Relaxed structures from a DFT study of S substituting for Al at the coincidence interface of RhAl(110) with O-terminated α-quartz SiO2(0001)

They can include metastable forms and reference structures, such as a clean host or a free molecule. Learned potentials proposed many of the starting structures, and made any amorphous part.

A periodic cell (Al60O72Rh61SSi30), relaxed in r2SCAN with the first 38 atoms held:
224
Lattice="0 8.4245 0 -14.8926 0 0 0.5693 0.2004 23.4122" pbc="T T T"
Al -10.177 3.389 0.026
Al -4.3 7.672 0.021
Rh -2.67 1.131 0.125
Al -13.15 7.569 0.123
Rh -14.691 1.071 0.217
Rh -8.863 1.084 0.192
Rh -11.723 1.167 0.22
Rh -5.828 1.233 0.186
Rh -11.788 5.259 0.218
Rh -14.634 5.407 0.199
Rh -8.808 5.444 0.193
Rh -5.75 5.397 0.224
Rh -2.781 5.425 0.198
Si -7.641 7.001 20.704
Si -2.621 7.114 20.727
Si -10.2 2.523 20.787
Si -0.187 2.791 20.788
Si -5.125 2.963 20.756
Si -12.622 6.789 20.821
O -1.437 8.027 21.31
O -3.936 3.695 21.536
O -11.61 2.44 21.59
O -14.025 6.661 21.62
O -8.972 6.839 21.62
O -6.437 7.47 21.654
O -1.427 2.673 21.831
O -6.325 2.757 21.832
O -9.073 2.814 21.922
O -14.063 3.468 21.922
O -3.625 6.866 21.979
O -11.574 7.216 22.04
Al -0.347 7.653 22.608
Al -12.498 3.417 22.828
Al -9.851 7.687 22.899
Al -3.614 3.521 23.243
Al -6.742 3.625 23.315
Al -0.682 3.595 23.274
Al -6.664 7.776 23.361
Al -1.291 1.236 2.142
Al -7.281 1.259 2.139
Al -4.261 1.266 2.084
Rh -2.776 3.337 2.11
Rh -14.696 3.36 2.126
Al -7.257 5.481 2.131
Al -1.3 5.467 2.114
Al -10.228 1.247 2.178
Al -13.205 1.255 2.17
Rh -11.709 3.344 2.186
Rh -8.722 3.373 2.164
Rh -5.764 3.369 2.159
Al -13.202 5.446 2.192
Al -10.232 5.475 2.17
Al -4.267 5.465 2.152
Rh -14.708 7.537 2.187
Rh -11.684 7.562 2.184
Rh -8.734 7.578 2.192
Rh -5.761 7.595 2.162
Rh -2.794 7.594 2.164
Rh -2.789 1.271 4.246
Al -13.21 3.351 4.212
Al -10.229 3.363 4.231
Al -7.239 3.371 4.235
Al -4.278 3.361 4.199
Al -1.29 3.357 4.178
Rh -2.786 5.458 4.239
Al -13.206 7.568 4.207
Al -7.256 7.587 4.222
Al -4.266 7.586 4.209
Al -1.306 7.566 4.22
Rh -14.696 1.246 4.251
Rh -11.711 1.255 4.287
Rh -8.736 1.282 4.294
Rh -5.764 1.267 4.261
Rh -14.704 5.461 4.265
Rh -11.712 5.471 4.285
Rh -8.73 5.472 4.293
Rh -5.765 5.487 4.268
Al -10.208 7.578 4.255
Al -1.301 1.246 6.341
Rh -11.723 3.346 6.335
Rh -14.699 3.354 6.304
Rh -2.791 3.363 6.294
Rh -14.69 7.57 6.316
Rh -11.721 7.589 6.338
Rh -5.772 7.593 6.34
Rh -2.792 7.574 6.306
Al -13.206 1.246 6.375
Al -10.218 1.264 6.417
Al -7.249 1.273 6.411
Al -4.283 1.262 6.36
Rh -8.741 3.369 6.375
Rh -5.773 3.377 6.353
Al -13.221 5.465 6.363
Al -10.23 5.47 6.377
Al -7.237 5.485 6.391
Al -4.271 5.475 6.361
Al -1.306 5.467 6.358
Rh -8.721 7.609 6.364
Rh -14.686 1.229 8.413
Rh -2.78 1.224 8.379
Al -1.299 3.336 8.365
Al -13.23 3.352 8.422
Al -4.276 3.365 8.414
Rh -11.759 5.444 8.367
Rh -8.721 5.512 8.397
Rh -2.795 5.473 8.386
Rh 0.184 5.469 8.406
Al -10.239 7.579 8.406
Al -4.32 7.576 8.437
Al -1.247 7.575 8.421
Rh -11.722 1.22 8.491
Rh -5.761 1.264 8.468
Al -10.278 3.369 8.453
Al -7.294 3.386 8.499
Rh -5.755 5.496 8.466
Al -13.217 7.547 8.482
Al -7.223 7.597 8.532
Rh -8.721 1.266 8.578
Rh 0.102 3.4 10.334
Rh -11.815 3.267 10.416
Rh -5.727 3.334 10.406
Rh -2.811 3.423 10.352
Rh -8.95 3.559 10.44
Rh -11.639 7.312 10.41
Rh -2.74 7.48 10.35
Rh -8.843 7.441 10.454
Rh 0.198 7.429 10.484
Al -7.195 5.547 10.649
Rh -5.707 7.605 10.551
Al -13.302 1.217 10.659
Al -4.084 1.226 10.691
Rh -1.35 1.248 10.683
Al -10.288 1.317 10.669
Al -7.193 1.311 10.818
Al -13.278 5.4 10.794
Al -1.342 5.389 10.83
Al -4.234 5.526 10.878
S -10.021 5.624 11.137
O -9.868 0.315 12.101
O -12.54 4.552 12.207
O -7.078 4.688 12.21
O -13.277 1.386 12.398
O -4.083 1.427 12.541
O -7.624 1.48 12.531
Al -3.968 3.26 12.646
Al -1.764 7.469 12.56
O -4.564 5.097 12.689
O -1.433 5.648 12.707
O -10.263 5.739 12.782
O -5.463 7.613 12.8
O -0.196 8.002 13.033
Si -8.755 0.6 13.276
Si -11.488 4.792 13.406
Si -6.038 4.834 13.416
Si -4.497 0.186 13.523
Si -13.912 0.533 13.59
O -2.549 3.373 13.603
O -10.74 3.473 13.933
O -8.123 7.664 13.89
O -5.44 3.344 13.989
Si -1.624 4.608 13.96
O -2.988 7.826 13.987
O -12.728 8.052 14.243
O -9.512 1.286 14.536
O -0.215 4.028 14.494
O -12.205 5.504 14.648
O -6.76 5.538 14.671
O 0.332 1.436 14.765
O -4.926 0.942 14.896
O -2.296 5.525 15.12
Si -10.261 2.554 15.172
Si -7.703 6.792 15.17
Si -12.65 6.887 15.35
Si -5.329 2.428 15.382
Si -0.14 2.766 15.517
Si -2.78 7.004 15.474
O -9.069 6.37 15.948
O -11.576 2.18 16.033
O -6.77 2.422 16.046
O -14.101 6.731 16.038
O -4.219 6.966 16.137
O -1.584 2.54 16.202
O -9.231 3.288 16.186
O -4.191 3.064 16.326
O -6.787 7.568 16.255
O -1.647 7.706 16.374
O -11.551 7.219 16.473
O -13.973 3.14 16.663
Si -7.889 3.02 17.046
Si -10.075 6.983 17.071
Si -0.275 7.24 17.132
Si -5.447 7.357 17.128
Si -12.5 2.81 17.201
Si -2.809 2.914 17.177
O -7.394 4.423 17.646
O -9.582 8.429 17.582
O -11.903 4.193 17.767
O -5.134 0.331 17.865
O 0.284 8.519 17.942
O -2.511 4.299 17.955
O -0.539 6.018 18.143
O -5.563 6.159 18.193
O -2.961 1.734 18.262
O -8.088 1.991 18.267
O -12.587 1.74 18.404
O -10.158 6.01 18.366
Si -8.844 0.691 18.84
Si -6.455 4.979 18.84
Si -4.032 0.76 18.977
Si -11.087 4.851 18.992
Si -1.42 4.942 18.963
Si -13.61 0.691 19.064
O -5.537 3.794 19.419
O -0.45 3.779 19.544
O -3.295 7.84 19.453
O -7.818 8.071 19.495
O -10.187 3.741 19.718
O -12.716 7.946 19.713
O -9.897 1.149 19.987
O -7.356 5.557 20.035
O -12.128 5.442 20.096
O 0.429 1.423 20.222
O -4.711 1.484 20.23
O -2.12 5.668 20.204

A periodic cell (Al60O72Rh61SSi30), relaxed in r2SCAN with the first 38 atoms held:
224
Lattice="0 8.4245 0 -14.8926 0 0 0.5693 0.2004 23.4122" pbc="T T T"
Al -10.177 3.389 0.026
Al -4.3 7.672 0.021
Rh -2.67 1.131 0.125
Al -13.15 7.569 0.123
Rh -14.691 1.071 0.217
Rh -8.863 1.084 0.192
Rh -11.723 1.167 0.22
Rh -5.828 1.233 0.186
Rh -11.788 5.259 0.218
Rh -14.634 5.407 0.199
Rh -8.808 5.444 0.193
Rh -5.75 5.397 0.224
Rh -2.781 5.425 0.198
Si -7.641 7.001 20.704
Si -2.621 7.114 20.727
Si -10.2 2.523 20.787
Si -0.187 2.791 20.788
Si -5.125 2.963 20.756
Si -12.622 6.789 20.821
O -1.437 8.027 21.31
O -3.936 3.695 21.536
O -11.61 2.44 21.59
O -14.025 6.661 21.62
O -8.972 6.839 21.62
O -6.437 7.47 21.654
O -1.427 2.673 21.831
O -6.325 2.757 21.832
O -9.073 2.814 21.922
O -14.063 3.468 21.922
O -3.625 6.866 21.979
O -11.574 7.216 22.04
Al -0.347 7.653 22.608
Al -12.498 3.417 22.828
Al -9.851 7.687 22.899
Al -3.614 3.521 23.243
Al -6.742 3.625 23.315
Al -0.682 3.595 23.274
Al -6.664 7.776 23.361
Al -1.29 1.234 2.142
Al -7.28 1.254 2.136
Al -4.258 1.262 2.082
Rh -2.774 3.334 2.109
Rh -14.695 3.36 2.127
Al -7.256 5.477 2.131
Al -1.299 5.464 2.116
Al -10.23 1.244 2.174
Al -13.208 1.254 2.168
Rh -11.711 3.341 2.184
Rh -8.721 3.369 2.159
Rh -5.762 3.365 2.16
Al -13.201 5.443 2.193
Al -10.234 5.471 2.168
Al -4.266 5.462 2.154
Rh -14.707 7.535 2.188
Rh -11.686 7.56 2.184
Rh -8.734 7.576 2.188
Rh -5.761 7.591 2.164
Rh -2.793 7.59 2.162
Rh -14.696 1.245 4.249
Rh -2.788 1.266 4.245
Al -13.207 3.352 4.217
Al -10.234 3.362 4.223
Al -7.239 3.366 4.228
Al -4.27 3.356 4.193
Al -1.287 3.355 4.18
Rh -2.784 5.454 4.241
Al -13.204 7.564 4.21
Al -7.26 7.574 4.225
Al -4.262 7.576 4.207
Al -1.307 7.562 4.22
Rh -11.715 1.252 4.282
Rh -8.738 1.273 4.284
Rh -5.762 1.256 4.262
Rh -14.702 5.46 4.268
Rh -11.712 5.468 4.283
Rh -8.731 5.466 4.281
Rh -5.763 5.479 4.273
Al -10.211 7.568 4.251
Al -1.295 1.245 6.343
Rh -14.698 3.355 6.306
Rh -11.716 3.368 6.34
Rh -8.743 3.382 6.346
Rh -5.761 3.376 6.341
Rh -2.791 3.359 6.297
Rh -14.692 7.57 6.314
Rh -11.72 7.57 6.342
Rh -5.769 7.559 6.349
Rh -2.795 7.568 6.307
Al -13.207 1.249 6.369
Al -4.274 1.249 6.352
Al -10.238 1.255 6.379
Al -7.249 1.25 6.372
Al -13.211 5.464 6.377
Al -10.227 5.465 6.396
Al -7.247 5.472 6.407
Al -4.272 5.466 6.371
Al -1.301 5.464 6.359
Rh -8.734 7.56 6.357
Rh -14.686 1.238 8.418
Rh -8.772 1.243 8.379
Rh -5.752 1.233 8.401
Rh -2.777 1.222 8.377
Rh -11.726 1.266 8.426
Al -4.281 3.341 8.425
Al -1.301 3.336 8.372
Al -13.222 3.359 8.427
Al -7.258 3.355 8.406
Rh -2.798 5.472 8.38
Rh 0.198 5.468 8.408
Al -1.253 7.576 8.415
Al -10.229 3.35 8.489
Rh -11.72 5.452 8.457
Rh -8.74 5.451 8.505
Al -13.227 7.567 8.452
Al -10.25 7.57 8.452
Al -7.237 7.582 8.493
Al -4.335 7.569 8.465
Rh -5.753 5.452 8.562
Rh -2.839 3.441 10.346
Rh 0.105 3.405 10.332
Rh -2.75 7.46 10.35
Rh -8.626 3.149 10.424
Rh -11.761 3.266 10.404
Rh -11.78 7.562 10.383
Rh -8.749 7.579 10.409
Rh -5.817 3.163 10.461
Rh 0.165 7.432 10.469
Al -7.281 5.575 10.644
Rh -5.793 7.769 10.613
Al -13.336 1.236 10.725
Al -3.956 1.213 10.722
Rh -1.335 1.248 10.686
Al -10.353 1.274 10.724
Al -10.19 5.479 10.686
Al -13.221 5.424 10.761
Al -1.339 5.387 10.84
Al -4.276 5.545 10.823
S -7.178 1.425 11.178
O -9.768 0.387 12.163
O -12.606 4.486 12.178
O -7.152 4.719 12.202
O -10.317 5.641 12.437
O -13.443 1.479 12.452
O -4.09 1.418 12.557
Al -3.993 3.262 12.628
O -4.632 5.094 12.612
Al -1.763 7.473 12.566
O -1.447 5.644 12.705
O -7.483 1.489 12.832
O -5.486 7.609 12.842
O -0.228 7.98 13.138
Si -11.432 4.827 13.269
Si -8.773 0.583 13.412
Si -6.079 4.836 13.389
Si -4.504 0.185 13.548
Si -13.971 0.563 13.648
O -2.585 3.389 13.596
O -10.702 3.522 13.911
O -5.454 3.359 13.97
Si -1.642 4.608 13.96
O -8.157 7.635 13.962
O -3.003 7.826 13.996
O -12.725 8.132 14.254
O -0.241 4.02 14.5
O -12.145 5.584 14.508
O -9.519 1.318 14.628
O -6.766 5.515 14.677
O -4.936 0.962 14.911
O 0.285 1.426 14.858
O -2.321 5.521 15.118
Si -10.293 2.625 15.181
Si -7.701 6.748 15.223
Si -12.62 6.903 15.291
Si -5.358 2.45 15.377
Si -2.77 7.008 15.48
Si -0.179 2.784 15.554
O -11.631 2.252 16.004
O -6.815 2.441 16.01
O -9.054 6.325 16.005
O -14.062 6.71 16.008
O -1.638 2.574 16.21
O -9.269 3.331 16.224
O -4.199 6.991 16.167
O -4.242 3.094 16.342
O -6.775 7.543 16.279
O -11.534 7.207 16.441
O -1.613 7.695 16.355
O -14.025 3.175 16.709
Si -7.911 3.034 17.045
Si -10.083 6.974 17.085
Si -0.238 7.216 17.103
Si -12.538 2.837 17.205
Si -2.857 2.941 17.19
Si -5.435 7.354 17.154
O -7.385 4.426 17.647
O -9.586 8.424 17.584
O -11.93 4.21 17.783
O -5.156 0.333 17.891
O 0.304 8.489 17.935
O -2.544 4.317 17.974
O -0.526 5.991 18.11
O -5.543 6.15 18.212
O -2.993 1.751 18.266
O -8.09 1.989 18.257
O -12.592 1.739 18.386
O -10.184 6.024 18.395
Si -8.845 0.69 18.837
Si -6.449 4.975 18.845
Si -4.042 0.762 18.99
Si -11.102 4.851 19.005
Si -1.418 4.944 18.955
Si -13.606 0.687 19.056
O -5.537 3.783 19.416
O -0.459 3.775 19.543
O -3.294 7.844 19.454
O -7.819 8.07 19.494
O -10.192 3.738 19.715
O -12.706 7.949 19.716
O -9.894 1.151 19.987
O -7.352 5.555 20.038
O -12.14 5.429 20.117
O 0.43 1.425 20.211
O -2.102 5.679 20.201
O -4.712 1.477 20.253

A periodic cell (Al60O72Rh61SSi30), relaxed in r2SCAN with the first 38 atoms held:
224
Lattice="0 8.4245 0 -14.8926 0 0 0.5693 0.2004 23.4122" pbc="T T T"
Al -10.177 3.389 0.026
Al -4.3 7.672 0.021
Rh -2.67 1.131 0.125
Al -13.15 7.569 0.123
Rh -14.691 1.071 0.217
Rh -8.863 1.084 0.192
Rh -11.723 1.167 0.22
Rh -5.828 1.233 0.186
Rh -11.788 5.259 0.218
Rh -14.634 5.407 0.199
Rh -8.808 5.444 0.193
Rh -5.75 5.397 0.224
Rh -2.781 5.425 0.198
Si -7.641 7.001 20.704
Si -2.621 7.114 20.727
Si -10.2 2.523 20.787
Si -0.187 2.791 20.788
Si -5.125 2.963 20.756
Si -12.622 6.789 20.821
O -1.437 8.027 21.31
O -3.936 3.695 21.536
O -11.61 2.44 21.59
O -14.025 6.661 21.62
O -8.972 6.839 21.62
O -6.437 7.47 21.654
O -1.427 2.673 21.831
O -6.325 2.757 21.832
O -9.073 2.814 21.922
O -14.063 3.468 21.922
O -3.625 6.866 21.979
O -11.574 7.216 22.04
Al -0.347 7.653 22.608
Al -12.498 3.417 22.828
Al -9.851 7.687 22.899
Al -3.614 3.521 23.243
Al -6.742 3.625 23.315
Al -0.682 3.595 23.274
Al -6.664 7.776 23.361
Al -1.29 1.237 2.143
Al -7.28 1.258 2.135
Al -4.259 1.267 2.081
Rh -2.774 3.336 2.108
Rh -14.695 3.362 2.126
Al -7.256 5.481 2.129
Al -1.299 5.468 2.115
Al -10.229 1.247 2.174
Al -13.206 1.258 2.17
Rh -11.71 3.344 2.181
Rh -8.72 3.373 2.158
Rh -5.761 3.37 2.156
Al -13.202 5.448 2.192
Al -10.233 5.476 2.167
Al -4.266 5.466 2.152
Rh -14.709 7.54 2.184
Rh -11.685 7.565 2.181
Rh -8.732 7.579 2.184
Rh -5.76 7.595 2.16
Rh -2.794 7.594 2.162
Rh -2.79 1.271 4.245
Al -13.206 3.357 4.213
Al -10.228 3.367 4.22
Al -7.239 3.371 4.228
Al -4.274 3.361 4.195
Al -1.289 3.361 4.178
Rh -2.783 5.459 4.235
Al -13.205 7.569 4.206
Al -10.205 7.575 4.246
Al -7.258 7.583 4.222
Al -4.266 7.583 4.207
Al -1.305 7.567 4.219
Rh -14.696 1.248 4.25
Rh -11.712 1.258 4.284
Rh -8.736 1.28 4.277
Rh -5.761 1.265 4.252
Rh -14.703 5.467 4.262
Rh -11.711 5.475 4.274
Rh -8.73 5.472 4.276
Rh -5.763 5.486 4.263
Al -1.307 1.252 6.334
Rh -14.699 3.373 6.292
Rh -11.709 3.382 6.321
Rh -8.741 3.378 6.346
Rh -5.766 3.375 6.337
Rh -2.793 3.371 6.294
Rh -14.692 7.563 6.313
Rh -11.713 7.57 6.324
Rh -8.729 7.586 6.349
Rh -5.77 7.585 6.335
Rh -2.794 7.567 6.301
Al -13.203 1.255 6.37
Al -10.217 1.265 6.392
Al -7.244 1.263 6.382
Al -4.286 1.259 6.363
Al -13.212 5.468 6.376
Al -10.222 5.471 6.386
Al -7.249 5.481 6.391
Al -4.276 5.473 6.36
Al -1.301 5.468 6.367
Rh 0.163 1.244 8.339
Rh -2.799 1.231 8.363
Rh -11.685 1.274 8.392
Rh -8.719 1.253 8.447
Al -13.203 3.347 8.39
Al -1.301 3.342 8.363
Al -7.269 3.369 8.437
Al -4.285 3.359 8.425
Rh -8.738 5.493 8.448
Rh -2.807 5.469 8.395
Al -13.192 7.591 8.423
Al -10.248 7.58 8.439
Al -4.316 7.574 8.443
Al -1.267 7.575 8.411
Rh -5.764 1.254 8.453
Al -10.24 3.362 8.492
Rh -11.724 5.445 8.454
Rh -5.765 5.488 8.467
Rh 0.197 5.46 8.45
Al -7.23 7.595 8.518
Rh 0.163 3.329 10.317
Rh -2.796 3.4 10.35
Rh -11.824 3.205 10.419
Rh -8.736 3.316 10.394
Rh -5.771 3.296 10.409
Rh -11.759 7.521 10.37
Rh -8.793 7.525 10.406
Rh -2.741 7.476 10.356
Rh 0.236 7.523 10.42
Rh -5.71 7.58 10.546
Al -7.278 5.551 10.649
Al -4.164 1.224 10.671
Al -10.254 1.281 10.664
Al -13.213 5.447 10.738
Al -10.235 5.436 10.72
Rh -1.414 1.216 10.849
Al -1.311 5.404 10.773
Al -4.255 5.491 10.846
Al -7.202 1.241 10.916
S -14.13 1.272 11.205
O -9.882 0.304 12.123
O -12.648 4.45 12.152
O -7.07 4.625 12.168
O -4.098 1.406 12.525
O -10.388 5.635 12.466
O -7.615 1.438 12.634
Al -3.966 3.234 12.645
O -1.359 5.615 12.647
Al -1.648 7.482 12.588
O -4.571 5.068 12.656
O -13.656 1.514 12.759
O -5.48 7.598 12.785
Si -8.798 0.578 13.323
Si -11.493 4.794 13.275
Si -6.041 4.798 13.388
Si -4.498 0.158 13.513
O -2.532 3.368 13.571
O -0.329 7.921 13.594
O -10.761 3.487 13.898
Si -1.58 4.588 13.918
O -8.187 7.627 13.924
Si -14.052 0.484 13.986
O -5.432 3.323 13.975
O -3.016 7.794 13.964
O -12.702 8.113 14.369
O -0.195 3.969 14.481
O -12.226 5.532 14.516
O -9.581 1.276 14.562
O -6.764 5.509 14.634
O -4.921 0.928 14.887
O -2.248 5.521 15.069
O -14.504 1.426 15.196
Si -10.312 2.582 15.152
Si -7.693 6.756 15.173
Si -5.352 2.406 15.373
Si -12.614 6.835 15.362
Si -2.751 6.991 15.444
Si -0.143 2.862 15.667
O -11.646 2.255 16.013
O -6.805 2.404 16.012
O -9.015 6.311 16.006
O -14.054 6.688 16.087
O -4.179 6.933 16.143
O -9.262 3.288 16.176
O -6.746 7.542 16.221
O -1.616 2.67 16.276
O -4.242 3.062 16.339
O -1.629 7.686 16.366
O -11.507 7.096 16.49
O -13.989 3.358 16.778
Si -7.914 3.013 17.022
Si -10.031 6.946 17.099
Si -0.268 7.209 17.137
Si -5.419 7.331 17.111
Si -12.517 2.877 17.222
Si -2.879 2.955 17.222
O -7.393 4.404 17.634
O -9.578 8.419 17.571
O -11.829 4.211 17.792
O -5.134 0.307 17.86
O -2.617 4.329 18.031
O 0.266 8.478 17.981
O -0.573 5.983 18.131
O -5.559 6.138 18.18
O -2.99 1.741 18.271
O -8.1 1.989 18.251
O -12.627 1.754 18.377
O -10.102 6.032 18.439
Si -8.85 0.69 18.832
Si -6.46 4.968 18.828
Si -4.047 0.749 18.98
Si -11.046 4.871 19.027
Si -1.453 4.935 18.979
Si -13.615 0.688 19.065
O -5.544 3.786 19.42
O -0.482 3.759 19.538
O -3.297 7.833 19.454
O -7.824 8.081 19.504
O -12.701 7.955 19.72
O -10.154 3.758 19.751
O -9.909 1.156 19.974
O -7.353 5.561 20.025
O -12.121 5.439 20.11
O 0.438 1.424 20.234
O -4.723 1.475 20.236
O -2.1 5.668 20.244

A periodic cell (Al60O72Rh61SSi30), relaxed in r2SCAN with the first 38 atoms held:
224
Lattice="0 8.4245 0 -14.8926 0 0 0.5693 0.2004 23.4122" pbc="T T T"
Al -10.177 3.389 0.026
Al -4.3 7.672 0.021
Rh -2.67 1.131 0.125
Al -13.15 7.569 0.123
Rh -14.691 1.071 0.217
Rh -8.863 1.084 0.192
Rh -11.723 1.167 0.22
Rh -5.828 1.233 0.186
Rh -11.788 5.259 0.218
Rh -14.634 5.407 0.199
Rh -8.808 5.444 0.193
Rh -5.75 5.397 0.224
Rh -2.781 5.425 0.198
Si -7.641 7.001 20.704
Si -2.621 7.114 20.727
Si -10.2 2.523 20.787
Si -0.187 2.791 20.788
Si -5.125 2.963 20.756
Si -12.622 6.789 20.821
O -1.437 8.027 21.31
O -3.936 3.695 21.536
O -11.61 2.44 21.59
O -14.025 6.661 21.62
O -8.972 6.839 21.62
O -6.437 7.47 21.654
O -1.427 2.673 21.831
O -6.325 2.757 21.832
O -9.073 2.814 21.922
O -14.063 3.468 21.922
O -3.625 6.866 21.979
O -11.574 7.216 22.04
Al -0.347 7.653 22.608
Al -12.498 3.417 22.828
Al -9.851 7.687 22.899
Al -3.614 3.521 23.243
Al -6.742 3.625 23.315
Al -0.682 3.595 23.274
Al -6.664 7.776 23.361
Al -7.28 1.271 2.138
Al -4.258 1.279 2.086
Al -1.291 1.251 2.147
Rh -2.771 3.35 2.117
Rh -14.695 3.374 2.133
Al -7.255 5.493 2.132
Al -1.299 5.482 2.119
Al -13.207 1.271 2.173
Al -10.228 1.26 2.178
Rh -11.713 3.355 2.189
Rh -8.721 3.385 2.164
Rh -5.761 3.381 2.158
Al -13.202 5.46 2.197
Al -10.233 5.488 2.169
Al -4.265 5.479 2.156
Rh -14.707 7.551 2.191
Rh -11.685 7.576 2.187
Rh -8.732 7.59 2.189
Rh -5.76 7.606 2.163
Rh -2.794 7.606 2.168
Al -13.211 3.376 4.228
Al -10.229 3.386 4.229
Al -7.236 3.392 4.234
Al -4.275 3.382 4.199
Al -1.287 3.379 4.191
Al -13.204 7.59 4.213
Al -7.259 7.603 4.224
Al -4.265 7.606 4.213
Al -1.306 7.59 4.227
Rh -14.697 1.269 4.261
Rh -11.713 1.279 4.292
Rh -8.737 1.301 4.286
Rh -5.763 1.288 4.256
Rh -2.788 1.291 4.257
Rh -14.703 5.487 4.278
Rh -11.71 5.494 4.287
Rh -8.73 5.493 4.284
Rh -5.762 5.508 4.269
Rh -2.782 5.484 4.251
Al -10.206 7.597 4.253
Rh -14.705 3.39 6.319
Rh -11.709 3.4 6.342
Rh -5.763 3.411 6.344
Rh -2.798 3.392 6.303
Rh -14.693 7.605 6.327
Rh -11.716 7.61 6.339
Rh -5.772 7.616 6.331
Rh -2.792 7.611 6.324
Al -13.208 1.288 6.384
Al -10.22 1.294 6.408
Al -7.244 1.295 6.398
Al -4.295 1.295 6.366
Al -1.299 1.29 6.368
Rh -8.739 3.407 6.352
Al -13.204 5.496 6.381
Al -10.216 5.501 6.399
Al -7.246 5.511 6.406
Al -4.278 5.502 6.373
Al -1.305 5.495 6.38
Rh -8.729 7.618 6.356
Rh -11.717 1.305 8.448
Rh -5.759 1.298 8.448
Rh -2.817 1.29 8.398
Rh 0.2 1.305 8.431
Al -13.202 3.396 8.42
Al -1.349 3.391 8.418
Rh -14.68 5.473 8.417
Rh -2.809 5.505 8.398
Al -13.203 7.609 8.438
Al -10.239 7.613 8.442
Al -4.329 7.611 8.435
Al -1.263 7.607 8.412
Rh -8.739 1.294 8.468
Al -10.225 3.405 8.497
Al -7.265 3.402 8.454
Al -4.286 3.411 8.471
Rh -11.709 5.493 8.45
Rh -8.724 5.526 8.464
Rh -5.765 5.536 8.476
Al -7.23 7.638 8.526
Rh -2.767 7.497 10.337
Rh -11.798 3.304 10.414
Rh -5.824 3.318 10.397
Rh -8.739 3.36 10.422
Rh -2.807 3.54 10.424
Rh 0.078 3.458 10.402
Rh -11.749 7.549 10.379
Rh 0.208 7.491 10.4
Rh -8.799 7.561 10.413
Rh -5.692 7.642 10.543
Rh -1.378 1.183 10.729
Al -10.275 1.343 10.694
Al -4.133 1.352 10.74
Al -7.249 5.627 10.691
Al -13.31 1.264 10.759
Al -13.193 5.479 10.781
Al -10.187 5.482 10.779
Al -1.289 5.53 10.779
Al -7.199 1.26 10.951
Al -4.286 5.538 11.033
O -9.906 0.306 12.101
O -6.949 4.57 12.086
O -12.613 4.516 12.196
S -0.827 2.531 12.271
O -13.179 1.242 12.484
O -3.893 1.416 12.466
O -10.341 5.673 12.518
O -7.703 1.509 12.62
O -1.318 5.837 12.636
Al -1.598 7.682 12.615
O -4.565 5.284 12.749
O -5.522 7.796 12.69
O -2.158 3.448 12.898
Si -8.836 0.596 13.322
Si -11.448 4.827 13.32
Si -4.461 0.281 13.431
Si -5.95 4.745 13.387
O -0.154 8.018 13.468
Si -13.807 0.556 13.788
Si -1.573 4.721 13.794
O -10.724 3.506 13.911
O -8.197 7.661 13.898
O -2.99 7.816 13.924
O -5.586 3.332 14.06
O -0.259 4.166 14.543
O -6.795 5.554 14.525
O -12.607 8.137 14.468
O -9.633 1.259 14.561
O -12.181 5.54 14.567
O -4.898 0.934 14.851
O -14.341 1.641 14.868
O -2.516 5.399 14.902
Si -7.696 6.758 15.127
Si -10.291 2.592 15.167
Si -5.345 2.412 15.345
Si -12.587 6.842 15.414
Si -2.832 6.921 15.359
Si -0.11 2.907 15.573
O -11.624 2.292 16.035
O -9.031 6.327 15.967
O -6.73 2.292 16.148
O -1.587 2.568 16.137
O -14.041 6.65 16.088
O -4.22 6.927 16.112
O -9.201 3.262 16.164
O -6.776 7.535 16.215
O -4.187 3.044 16.296
O -1.63 7.511 16.26
O -11.516 7.069 16.584
O -14.009 3.335 16.759
Si -7.87 2.984 17.043
Si -2.819 2.906 17.138
Si -10.007 6.936 17.107
Si -0.273 7.176 17.104
Si -5.443 7.341 17.092
Si -12.532 2.883 17.225
O -7.373 4.4 17.628
O -9.56 8.409 17.588
O -5.12 0.307 17.845
O -11.869 4.22 17.82
O -2.504 4.283 17.936
O 0.228 8.494 17.912
O -2.94 1.717 18.225
O -0.541 6.007 18.172
O -5.563 6.161 18.183
O -8.138 2.021 18.312
O -12.655 1.744 18.364
O -10.056 6.001 18.438
Si -6.455 4.979 18.822
Si -8.857 0.694 18.852
Si -4.025 0.758 18.949
Si -13.657 0.675 19.03
Si -11.036 4.87 19.025
Si -1.437 4.932 18.963
O -5.537 3.808 19.434
O -3.287 7.849 19.46
O -7.82 8.096 19.523
O -0.462 3.781 19.558
O -10.157 3.746 19.747
O -12.756 7.938 19.703
O -9.926 1.136 20
O -7.355 5.565 20.023
O -12.091 5.447 20.127
O 0.408 1.418 20.211
O -4.698 1.495 20.207
O -2.14 5.66 20.208
